Relaxed crystal structures

BaIn2Te4 (Ama2), relaxed in r2SCAN+rVV10:
{"group": "Ama2", "cell": {"a": 12.122, "b": 12.074, "c": 7.333}, "sites": [["Ba", "4a", 0, 0, 0], ["In", "4b", 0.25, 0.2775, -0.0043], ["In", "4b", 0.25, 0.1484, 0.4208], ["Te", "8c", 0.0722, 0.2534, 0.2425], ["Te", "4b", 0.25, 0.0815, 0.7801], ["Te", "4b", 0.25, 0.9405, 0.2347]]}

BaIn2Te4 (P1), relaxed in r2SCAN+rVV10:
{"group": "P1", "cell": {"a": 7.141, "b": 6.883, "c": 7.379, "alpha": 60.3, "beta": 57.92, "gamma": 76.58}, "sites": [["Ba", "1a", 0.53, 0.49, 0.755], ["In", "1a", -0.0367, 0.1944, 0.0791], ["In", "1a", 0.2155, 0.0089, 0.5494], ["Te", "1a", 0.353, -0.0063, 0.8439], ["Te", "1a", 0.6318, -0.0438, 0.1775], ["Te", "1a", 0.0212, 0.3652, 0.3188], ["Te", "1a", 0.0351, 0.6144, 0.6622]]}

Cs4BaAs2 (P42/mcm), relaxed in r2SCAN+rVV10:
{"group": "P4_2/mcm", "cell": {"a": 8.545, "c": 8.124}, "sites": [["Ba", "2b", 0, 0, 0.25], ["As", "4i", 0.2223, 0.2223, 0], ["Cs", "4e", 0, 0.5, 0.25], ["Cs", "4j", 0.3381, 0.3381, 0.5]]}
